Relaxed crystal structures

ScPd5Ga2 (I4/mmm), relaxed in r2SCAN:
{"group": "I4/mmm", "cell": {"a": 4.046, "c": 14.72}, "sites": [["Sc", "2a", 0, 0, 0], ["Pd", "2b", 0, 0, 0.5], ["Pd", "8g", 0, 0.5, 0.1379], ["Ga", "4e", 0, 0, 0.2542]]}

Rh2Pd2HgGa3 (P4/mmm), relaxed in r2SCAN:
{"group": "P4/mmm", "cell": {"a": 2.992, "c": 13.204}, "sites": [["Hg", "1a", 0, 0, 0], ["Pd", "2h", 0.5, 0.5, 0.1578], ["Ga", "2g", 0, 0, 0.2691], ["Rh", "2h", 0.5, 0.5, 0.3861], ["Ga", "1b", 0, 0, 0.5]]}

Rh6PdHg3Ga6 (P4/mmm), relaxed in r2SCAN:
{"group": "P4/mmm", "cell": {"a": 2.98, "c": 27.887}, "sites": [["Hg", "1c", 0.5, 0.5, 0], ["Hg", "2g", 0, 0, 0.0993], ["Rh", "2h", 0.5, 0.5, 0.1708], ["Ga", "2g", 0, 0, 0.2202], ["Rh", "2h", 0.5, 0.5, 0.2771], ["Ga", "2g", 0, 0, 0.3303], ["Rh", "2h", 0.5, 0.5, 0.3853], ["Ga", "2g", 0, 0, 0.4409], ["Pd", "1d", 0.5, 0.5, 0.5]]}

Rh4ZnGa2Bi (I4/mmm), relaxed in r2SCAN:
{"group": "I4/mmm", "cell": {"a": 4.157, "c": 30.848}, "sites": [["Ga", "2a", 0, 0, 0], ["Ga", "2b", 0, 0, 0.5], ["Rh", "8g", 0, 0.5, 0.0486], ["Zn", "4e", 0, 0, 0.0984], ["Ga", "4e", 0, 0, 0.3976], ["Rh", "8g", 0, 0.5, 0.1482], ["Bi", "4e", 0, 0, 0.2056]]}

Rh4ZnTlGa2 (I4/mmm), relaxed in r2SCAN:
{"group": "I4/mmm", "cell": {"a": 4.269, "c": 25.414}, "sites": [["Ga", "2a", 0, 0, 0], ["Ga", "2b", 0, 0, 0.5], ["Rh", "8g", 0, 0.5, 0.0574], ["Zn", "4e", 0, 0, 0.1173], ["Ga", "4e", 0, 0, 0.3816], ["Rh", "8g", 0, 0.5, 0.1741], ["Tl", "4e", 0, 0, 0.2488]]}

CsRh8Zn2Ga2As3 (P4/mmm), relaxed in r2SCAN:
{"group": "P4/mmm", "cell": {"a": 4.094, "c": 16.386}, "sites": [["Cs", "1a", 0, 0, 0], ["As", "2h", 0.5, 0.5, 0.1395], ["Rh", "4i", 0, 0.5, 0.2209], ["Zn", "2h", 0.5, 0.5, 0.318], ["Ga", "2g", 0, 0, 0.317], ["Rh", "4i", 0, 0.5, 0.413], ["As", "1d", 0.5, 0.5, 0.5]]}

CsRh4ZnGaAs2 (P4/mmm), relaxed in r2SCAN:
{"group": "P4/mmm", "cell": {"a": 4.07, "c": 10.53}, "sites": [["Cs", "1a", 0, 0, 0], ["As", "2h", 0.5, 0.5, 0.2195], ["Rh", "4i", 0, 0.5, 0.3451], ["Zn", "1d", 0.5, 0.5, 0.5], ["Ga", "1b", 0, 0, 0.5]]}

Ni5TlGa2 (I4/mmm), relaxed in r2SCAN:
{"group": "I4/mmm", "cell": {"a": 3.633, "c": 33.265}, "sites": [["Ga", "2a", 0, 0, 0], ["Ga", "2b", 0, 0, 0.5], ["Ni", "8g", 0, 0.5, 0.0509], ["Ga", "4e", 0, 0, 0.1029], ["Ni", "4e", 0, 0, 0.3968], ["Ni", "8g", 0, 0.5, 0.1526], ["Tl", "4e", 0, 0, 0.2134]]}

Ni5Tl2Ga (I4/mmm), relaxed in r2SCAN:
{"group": "I4/mmm", "cell": {"a": 3.518, "c": 20.361}, "sites": [["Ga", "2a", 0, 0, 0], ["Ni", "2b", 0, 0, 0.5], ["Ni", "8g", 0, 0.5, 0.0851], ["Tl", "4e", 0, 0, 0.1881]]}

RuRh4Pd2Hg3Ga6 (Pmmm), relaxed in r2SCAN:
{"group": "Pmmm", "cell": {"a": 3.007, "b": 3.018, "c": 27.299}, "sites": [["Hg", "1b", 0.5, 0, 0], ["Hg", "2q", 0, 0, 0.0966], ["Pd", "2t", 0.5, 0.5, 0.1726], ["Ga", "2q", 0, 0, 0.2259], ["Rh", "2t", 0.5, 0.5, 0.2813], ["Ga", "2q", 0, 0, 0.337], ["Rh", "2t", 0.5, 0.5, 0.3899], ["Ga", "2q", 0, 0, 0.4474], ["Ru", "1h", 0.5, 0.5, 0.5]]}

RuIr4Pd2Hg3Ga6 (Pmmm), relaxed in r2SCAN:
{"group": "Pmmm", "cell": {"a": 3.018, "b": 3.016, "c": 27.434}, "sites": [["Hg", "1b", 0.5, 0, 0], ["Hg", "2q", 0, 0, 0.0953], ["Pd", "2t", 0.5, 0.5, 0.1709], ["Ga", "2q", 0, 0, 0.2236], ["Ir", "2t", 0.5, 0.5, 0.2802], ["Ga", "2q", 0, 0, 0.336], ["Ir", "2t", 0.5, 0.5, 0.3903], ["Ga", "2q", 0, 0, 0.4479], ["Ru", "1h", 0.5, 0.5, 0.5]]}

RuIr4Pd2Hg2CdGa6 (Pmm2), relaxed in r2SCAN:
{"group": "Pmm2", "cell": {"a": 3.008, "b": 3.024, "c": 27.284}, "sites": [["Hg", "1c", 0.5, 0, 0.005], ["Cd", "1a", 0, 0, 0.0989], ["Pd", "1d", 0.5, 0.5, 0.17], ["Ga", "1a", 0, 0, 0.2238], ["Ir", "1d", 0.5, 0.5, 0.2804], ["Ga", "1a", 0, 0, 0.3369], ["Ir", "1d", 0.5, 0.5, 0.3913], ["Ga", "1a", 0, 0, 0.4494], ["Ru", "1d", 0.5, 0.5, 0.5017], ["Ga", "1a", 0, 0, 0.5541], ["Ir", "1d", 0.5, 0.5, 0.6121], ["Ga", "1a", 0, 0, 0.6667], ["Ir", "1d", 0.5, 0.5, 0.7229], ["Ga", "1a", 0, 0, 0.7799], ["Pd", "1d", 0.5, 0.5, 0.8329], ["Hg", "1a", 0, 0, 0.909]]}

Ir8Pd3Hg3CdGa3Al6 (Pmm2), relaxed in PBEsol:
{"group": "Pmm2", "cell": {"a": 2.985, "b": 2.984, "c": 40.1}, "sites": [["Hg", "1c", 0.5, 0, 0], ["Hg", "1a", 0, 0, 0.0639], ["Pd", "1d", 0.5, 0.5, 0.1148], ["Ga", "1a", 0, 0, 0.1507], ["Ir", "1d", 0.5, 0.5, 0.1904], ["Al", "1a", 0, 0, 0.2272], ["Ir", "1d", 0.5, 0.5, 0.2653], ["Al", "1a", 0, 0, 0.3024], ["Ir", "1d", 0.5, 0.5, 0.3399], ["Al", "1a", 0, 0, 0.3772], ["Ir", "1d", 0.5, 0.5, 0.4147], ["Ga", "1a", 0, 0, 0.4528], ["Ir", "1d", 0.5, 0.5, 0.4909], ["Al", "1a", 0, 0, 0.5284], ["Ir", "1d", 0.5, 0.5, 0.5657], ["Al", "1a", 0, 0, 0.6033], ["Ir", "1d", 0.5, 0.5, 0.6404], ["Al", "1a", 0, 0, 0.6785], ["Ir", "1d", 0.5, 0.5, 0.7154], ["Ga", "1a", 0, 0, 0.7554], ["Pd", "1d", 0.5, 0.5, 0.7919], ["Cd", "1a", 0, 0, 0.8414], ["Pd", "1d", 0.5, 0.5, 0.8875], ["Hg", "1a", 0, 0, 0.9352]]}

Ir8Pd3Hg3CdGa3Al6 (Pmm2), relaxed in r2SCAN:
{"group": "Pmm2", "cell": {"a": 2.988, "b": 2.987, "c": 40.706}, "sites": [["Hg", "1c", 0.5, 0, 0], ["Hg", "1a", 0, 0, 0.0665], ["Pd", "1d", 0.5, 0.5, 0.1188], ["Ga", "1a", 0, 0, 0.1549], ["Ir", "1d", 0.5, 0.5, 0.1944], ["Al", "1a", 0, 0, 0.2308], ["Ir", "1d", 0.5, 0.5, 0.2685], ["Al", "1a", 0, 0, 0.305], ["Ir", "1d", 0.5, 0.5, 0.3422], ["Al", "1a", 0, 0, 0.3789], ["Ir", "1d", 0.5, 0.5, 0.4158], ["Ga", "1a", 0, 0, 0.4534], ["Ir", "1d", 0.5, 0.5, 0.4909], ["Al", "1a", 0, 0, 0.5279], ["Ir", "1d", 0.5, 0.5, 0.5646], ["Al", "1a", 0, 0, 0.6018], ["Ir", "1d", 0.5, 0.5, 0.6382], ["Al", "1a", 0, 0, 0.676], ["Ir", "1d", 0.5, 0.5, 0.7123], ["Ga", "1a", 0, 0, 0.7521], ["Pd", "1d", 0.5, 0.5, 0.7884], ["Cd", "1a", 0, 0, 0.8381], ["Pd", "1d", 0.5, 0.5, 0.8843], ["Hg", "1a", 0, 0, 0.9326]]}

Ir8Pd3Hg3CdGa9 (Pmm2), relaxed in r2SCAN:
{"group": "Pmm2", "cell": {"a": 3.008, "b": 3.006, "c": 40.756}, "sites": [["Hg", "1c", 0.5, 0, 0], ["Hg", "1a", 0, 0, 0.0649], ["Pd", "1d", 0.5, 0.5, 0.1162], ["Ga", "1a", 0, 0, 0.1521], ["Ir", "1d", 0.5, 0.5, 0.191], ["Ga", "1a", 0, 0, 0.2282], ["Ir", "1d", 0.5, 0.5, 0.2664], ["Ga", "1a", 0, 0, 0.3035], ["Ir", "1d", 0.5, 0.5, 0.3413], ["Ga", "1a", 0, 0, 0.3786], ["Ir", "1d", 0.5, 0.5, 0.4161], ["Ga", "1a", 0, 0, 0.4536], ["Ir", "1d", 0.5, 0.5, 0.491], ["Ga", "1a", 0, 0, 0.5286], ["Ir", "1d", 0.5, 0.5, 0.5658], ["Ga", "1a", 0, 0, 0.6036], ["Ir", "1d", 0.5, 0.5, 0.6406], ["Ga", "1a", 0, 0, 0.6789], ["Ir", "1d", 0.5, 0.5, 0.716], ["Ga", "1a", 0, 0, 0.7552], ["Pd", "1d", 0.5, 0.5, 0.7916], ["Cd", "1a", 0, 0, 0.8406], ["Pd", "1d", 0.5, 0.5, 0.8862], ["Hg", "1a", 0, 0, 0.9341]]}

Ir8Pt3Hg3CdGa3Al6 (Pmm2), relaxed in r2SCAN:
{"group": "Pmm2", "cell": {"a": 2.984, "b": 2.985, "c": 40.89}, "sites": [["Hg", "1c", 0.5, 0, 0], ["Hg", "1a", 0, 0, 0.0653], ["Pt", "1d", 0.5, 0.5, 0.1191], ["Ga", "1a", 0, 0, 0.1553], ["Ir", "1d", 0.5, 0.5, 0.195], ["Al", "1a", 0, 0, 0.2311], ["Ir", "1d", 0.5, 0.5, 0.2687], ["Al", "1a", 0, 0, 0.3051], ["Ir", "1d", 0.5, 0.5, 0.3421], ["Al", "1a", 0, 0, 0.3787], ["Ir", "1d", 0.5, 0.5, 0.4155], ["Ga", "1a", 0, 0, 0.4529], ["Ir", "1d", 0.5, 0.5, 0.4904], ["Al", "1a", 0, 0, 0.5272], ["Ir", "1d", 0.5, 0.5, 0.5638], ["Al", "1a", 0, 0, 0.6008], ["Ir", "1d", 0.5, 0.5, 0.6372], ["Al", "1a", 0, 0, 0.6748], ["Ir", "1d", 0.5, 0.5, 0.711], ["Ga", "1a", 0, 0, 0.7506], ["Pt", "1d", 0.5, 0.5, 0.7874], ["Cd", "1a", 0, 0, 0.8383], ["Pt", "1d", 0.5, 0.5, 0.8848], ["Hg", "1a", 0, 0, 0.934]]}

Ir8Pd3Hg4Ga3Al6 (Pmm2), relaxed in r2SCAN:
{"group": "Pmm2", "cell": {"a": 2.993, "b": 2.99, "c": 40.68}, "sites": [["Hg", "1c", 0.5, 0, 0], ["Hg", "1a", 0, 0, 0.0656], ["Pd", "1d", 0.5, 0.5, 0.1177], ["Ga", "1a", 0, 0, 0.1536], ["Ir", "1d", 0.5, 0.5, 0.193], ["Al", "1a", 0, 0, 0.2293], ["Ir", "1d", 0.5, 0.5, 0.2669], ["Al", "1a", 0, 0, 0.3034], ["Ir", "1d", 0.5, 0.5, 0.3406], ["Al", "1a", 0, 0, 0.3772], ["Ir", "1d", 0.5, 0.5, 0.4142], ["Ga", "1a", 0, 0, 0.4517], ["Ir", "1d", 0.5, 0.5, 0.4892], ["Al", "1a", 0, 0, 0.5261], ["Ir", "1d", 0.5, 0.5, 0.5628], ["Al", "1a", 0, 0, 0.5999], ["Ir", "1d", 0.5, 0.5, 0.6364], ["Al", "1a", 0, 0, 0.6741], ["Ir", "1d", 0.5, 0.5, 0.7104], ["Ga", "1a", 0, 0, 0.75], ["Pd", "1d", 0.5, 0.5, 0.7861], ["Hg", "1a", 0, 0, 0.8377], ["Pd", "1d", 0.5, 0.5, 0.8855], ["Hg", "1a", 0, 0, 0.9335]]}

Ir8Pd3Hg3ZnGa3Al6 (Pmm2), relaxed in r2SCAN:
{"group": "Pmm2", "cell": {"a": 2.984, "b": 2.982, "c": 40.113}, "sites": [["Hg", "1c", 0.5, 0, 0], ["Hg", "1a", 0, 0, 0.0668], ["Pd", "1d", 0.5, 0.5, 0.1197], ["Ga", "1a", 0, 0, 0.1565], ["Ir", "1d", 0.5, 0.5, 0.1965], ["Al", "1a", 0, 0, 0.2336], ["Ir", "1d", 0.5, 0.5, 0.2718], ["Al", "1a", 0, 0, 0.309], ["Ir", "1d", 0.5, 0.5, 0.3467], ["Al", "1a", 0, 0, 0.3841], ["Ir", "1d", 0.5, 0.5, 0.4216], ["Ga", "1a", 0, 0, 0.4598], ["Ir", "1d", 0.5, 0.5, 0.498], ["Al", "1a", 0, 0, 0.5357], ["Ir", "1d", 0.5, 0.5, 0.5729], ["Al", "1a", 0, 0, 0.6108], ["Ir", "1d", 0.5, 0.5, 0.6479], ["Al", "1a", 0, 0, 0.6864], ["Ir", "1d", 0.5, 0.5, 0.7236], ["Ga", "1a", 0, 0, 0.764], ["Pd", "1d", 0.5, 0.5, 0.8026], ["Zn", "1a", 0, 0, 0.8442], ["Pd", "1d", 0.5, 0.5, 0.8823], ["Hg", "1a", 0, 0, 0.9327]]}

Ir8Pd3Hg3CdGa3Al6 (P4mm), relaxed in r2SCAN:
{"group": "P4mm", "cell": {"a": 4.245, "c": 41.282}, "sites": [["Ga", "2c", 0.5, 0, 0], ["Ir", "1a", 0, 0, 0.0391], ["Ir", "1b", 0.5, 0.5, 0.0389], ["Al", "2c", 0.5, 0, 0.0745], ["Ir", "1a", 0, 0, 0.1115], ["Ir", "1b", 0.5, 0.5, 0.1121], ["Al", "2c", 0.5, 0, 0.1475], ["Ir", "1a", 0, 0, 0.184], ["Ir", "1b", 0.5, 0.5, 0.1843], ["Al", "2c", 0.5, 0, 0.2201], ["Ir", "1a", 0, 0, 0.2564], ["Ir", "1b", 0.5, 0.5, 0.2565], ["Ga", "2c", 0.5, 0, 0.2932], ["Ir", "1a", 0, 0, 0.33], ["Ir", "1b", 0.5, 0.5, 0.33], ["Al", "2c", 0.5, 0, 0.3663], ["Ir", "1a", 0, 0, 0.4023], ["Ir", "1b", 0.5, 0.5, 0.4022], ["Al", "2c", 0.5, 0, 0.4388], ["Ir", "1a", 0, 0, 0.4747], ["Ir", "1b", 0.5, 0.5, 0.4745], ["Al", "2c", 0.5, 0, 0.5115], ["Ir", "1a", 0, 0, 0.5474], ["Ir", "1b", 0.5, 0.5, 0.5469], ["Ga", "2c", 0.5, 0, 0.586], ["Pd", "1a", 0, 0, 0.6221], ["Pd", "1b", 0.5, 0.5, 0.6204], ["Cd", "2c", 0.5, 0, 0.6698], ["Pd", "1a", 0, 0, 0.7114], ["Hg", "2c", 0.5, 0, 0.7533], ["Pd", "1a", 0, 0, 0.7959], ["Hg", "2c", 0.5, 0, 0.8381], ["Pd", "1a", 0, 0, 0.8803], ["Hg", "2c", 0.5, 0, 0.9228], ["Pd", "1a", 0, 0, 0.9679]]}
